Relaxed crystal structures

Ba3Tm4O9 (R32), relaxed in PBE:
{"group": "R32", "cell": {"a": 6.057, "c": 25.178}, "sites": [["Ba", "3a", 0, 0, 0], ["Ba", "6c", 0, 0, 0.4174], ["Tm", "6c", 0, 0, 0.1565], ["Tm", "6c", 0, 0, 0.2817], ["O", "9d", 0.5574, 0, 0], ["O", "18f", 0.0134, 0.4531, 0.4438]]}

Ba2TmTaO6 (Fm-3m), relaxed in PBE:
{"group": "Fm-3m", "cell": {"a": 8.455}, "sites": [["Ba", "8c", 0.25, 0.25, 0.25], ["Tm", "4a", 0, 0, 0], ["Ta", "4b", 0.5, 0.5, 0.5], ["O", "24e", 0.2623, 0, 0]]}

BaTm2O4 (Cmcm), relaxed in PBE:
{"group": "Cmcm", "cell": {"a": 3.397, "b": 11.197, "c": 11.37}, "sites": [["Ba", "4c", 0, 0.3886, 0.25], ["Tm", "8f", 0, 0.135, 0.0704], ["O", "4c", 0, 0.0639, 0.25], ["O", "4b", 0, 0.5, 0], ["O", "8f", 0, 0.2401, 0.6011]]}

Ba3Er4O9 (R3), relaxed in PBE:
{"group": "R3", "cell": {"a": 6.081, "c": 25.308}, "sites": [["Ba", "3a", 0, 0, 0.002], ["Ba", "3a", 0, 0, 0.4145], ["Ba", "3a", 0, 0, 0.5779], ["Er", "3a", 0, 0, 0.1521], ["Er", "3a", 0, 0, 0.2771], ["Er", "3a", 0, 0, 0.7138], ["Er", "3a", 0, 0, 0.8388], ["O", "9b", 0.5545, -0.0022, -0.004], ["O", "9b", 0.3481, 0.1016, 0.1061], ["O", "9b", 0.102, 0.7499, 0.882]]}

BaCaTm2O5 (Cmcm), relaxed in PBE:
{"group": "Cmcm", "cell": {"a": 3.376, "b": 11.441, "c": 14.229}, "sites": [["Ba", "4c", 0, 0.5192, 0.25], ["Ca", "4a", 0, 0, 0], ["Tm", "8f", 0, 0.2667, 0.1095], ["O", "4c", 0, 0.1919, 0.25], ["O", "8f", 0, 0.3525, 0.549], ["O", "8f", 0, 0.1094, 0.6333]]}

CaTm2O4 (Fd-3m), relaxed in PBE:
{"group": "Fd-3m", "origin": 2, "cell": {"a": 9.519}, "sites": [["Ca", "8a", 0.125, 0.125, 0.125], ["Tm", "16d", 0.5, 0.5, 0.5], ["O", "32e", 0.2638, 0.2638, 0.2638]]}

BaTm2O4 (Fd-3m), relaxed in PBE:
{"group": "Fd-3m", "origin": 2, "cell": {"a": 9.872}, "sites": [["Ba", "8a", 0.125, 0.125, 0.125], ["Tm", "16d", 0.5, 0.5, 0.5], ["O", "32e", 0.2711, 0.2711, 0.2711]]}
